Relaxed structures: Fm-3m RbCl(110) on P-3m1 CaZn2P2(10-11)

2 cells of RbCl(110) on 2 of CaZn2P2(10-11), with [1-12] along [2-1-1-3]; the film is strained by +4.8% and −4.1% in the plane and −1.2% along its normal. The learned potential PET-MAD placed the film on the substrate, for up to three pairs of terminations. DFT then relaxed up to 6 Å on each side of the interface, with the rest of the substrate held and the rest of the film rigid, and the same atoms of each slab alone.

The interface (16 Ca, 16 Cl, 32 P, 16 Rb and 32 Zn atoms), relaxed in r2SCAN+rVV10:
112
Lattice="2.0019 7.6242 0 -8.0074 0 0 0 0 56" pbc="T T F"
Zn -6.006 0.919 7.495
Zn -2.003 0.919 7.495
P -4.005 2.108 7.657
P -0.001 2.108 7.657
Ca -6.01 4.2 7.932
Ca -2.006 4.2 7.932
P -4.008 6.285 8.077
P -0.005 6.285 8.077
Zn -6.008 7.332 8.945
Zn -2.005 7.332 8.945
Zn -4.003 2.478 10.069
Zn 0.001 2.478 10.069
P -6.007 3.659 10.784
P -2.003 3.659 10.784
Ca -4.006 5.782 11.011
Ca -0.002 5.782 11.011
P -4.006 0.268 11.263
P -0.002 0.268 11.263
Zn -6.006 1.433 11.929
Zn -2.002 1.433 11.929
Zn -6.006 4.094 13.165
Zn -2.002 4.094 13.165
P -4.004 5.247 13.874
P 0 5.247 13.874
Ca -6.006 7.364 14.091
Ca -2.002 7.364 14.091
P -6.006 1.857 14.308
P -2.002 1.857 14.308
Zn -4.004 3.01 15.017
Zn 0 3.01 15.017
Zn -4.004 5.671 16.253
Zn 0 5.671 16.253
P -6.006 6.824 16.962
P -2.002 6.824 16.962
Ca -6.006 1.317 17.179
Ca -2.002 1.317 17.179
P -4.004 3.433 17.396
P 0 3.433 17.396
Zn -6.006 4.587 18.105
Zn -2.002 4.587 18.105
Zn -6.006 7.248 19.341
Zn -2.002 7.248 19.341
P -6.006 0.777 20.05
P -2.002 0.777 20.05
Ca -4.004 2.894 20.267
Ca 0 2.894 20.267
P -6.006 5.01 20.484
P -2.002 5.01 20.484
Zn -4.004 6.163 21.193
Zn 0 6.163 21.193
Zn -6.006 1.201 22.429
Zn -2.002 1.201 22.429
P -4.004 2.354 23.138
P 0 2.354 23.138
Ca -6.006 4.471 23.355
Ca -2.002 4.471 23.355
P -4.004 6.587 23.572
P 0 6.587 23.572
Zn -4.004 0.116 24.281
Zn 0 0.116 24.281
Zn -4.007 2.8 25.504
Zn -0.005 2.763 25.526
P -6.005 3.93 26.225
P -2.011 3.937 26.191
Ca 0.007 6.048 26.44
Ca -4.017 6.06 26.453
P -4 0.559 26.635
P -0.003 0.536 26.693
Zn -6.015 1.697 27.373
Zn -1.991 1.712 27.381
Zn -2.067 4.45 28.517
Zn -5.958 4.503 28.561
Ca -4.005 0.04 29.377
P -0.038 5.5 29.354
P -3.985 5.565 29.424
P -5.977 2.093 29.77
P -2.032 2.093 29.777
Zn -0.004 3.211 29.827
Ca 1.944 7.571 29.789
Zn -3.993 3.345 30.294
Rb -1.231 5.337 32.596
Cl 1.404 7.272 32.572
Cl -3.805 3.518 32.801
Rb -6.254 1.642 33.029
Rb -2.198 1.557 34.826
Rb -5.251 5.445 34.917
Cl -2.672 7.259 34.923
Cl 0.209 3.578 34.982
Rb -6.244 1.604 37.184
Cl -3.742 3.51 37.184
Rb -1.239 5.416 37.184
Cl 1.263 7.322 37.184
Rb -2.24 1.604 39.474
Cl 0.262 3.51 39.474
Rb -5.243 5.416 39.474
Cl -2.741 7.322 39.474
Rb -6.244 1.604 41.762
Cl -3.742 3.51 41.762
Rb -1.239 5.416 41.762
Cl 1.263 7.322 41.762
Rb -2.24 1.604 44.051
Cl 0.262 3.51 44.051
Rb -5.243 5.416 44.051
Cl -2.741 7.322 44.051
Rb -6.236 1.607 46.342
Rb -1.231 5.42 46.342
Cl -3.734 3.518 46.375
Cl 1.271 7.33 46.375
Rb -2.237 1.607 48.501
Cl 0.271 3.511 48.506
Rb -5.24 5.419 48.501
Cl -2.732 7.324 48.506

The strained slab of Fm-3m RbCl(110) alone (16 Cl and 16 Rb atoms), relaxed in r2SCAN+rVV10:
32
Lattice="2.0019 7.6242 0 -8.0074 0 0 0 0 28.8" pbc="T T F"
Cl -3.767 3.508 6.503
Rb -1.273 5.428 6.545
Cl 1.235 7.319 6.518
Rb -6.279 1.604 6.566
Rb -2.272 1.605 8.676
Cl 0.231 3.515 8.678
Rb -5.27 5.414 8.672
Cl -2.775 7.326 8.681
Rb -6.282 1.601 10.976
Cl -3.78 3.507 10.976
Rb -1.278 5.413 10.976
Cl 1.224 7.319 10.976
Rb -2.279 1.601 13.265
Cl 0.224 3.507 13.265
Rb -5.282 5.413 13.265
Cl -2.779 7.319 13.265
Rb -6.282 1.601 15.554
Cl -3.78 3.507 15.554
Rb -1.278 5.413 15.554
Cl 1.224 7.319 15.554
Rb -2.279 1.601 17.843
Cl 0.224 3.507 17.843
Rb -5.282 5.413 17.843
Cl -2.779 7.319 17.843
Rb -6.274 1.605 20.133
Rb -1.27 5.417 20.133
Cl -3.772 3.515 20.167
Cl 1.232 7.327 20.167
Rb -2.276 1.604 22.293
Cl 0.232 3.509 22.298
Rb -5.278 5.417 22.293
Cl -2.771 7.321 22.298
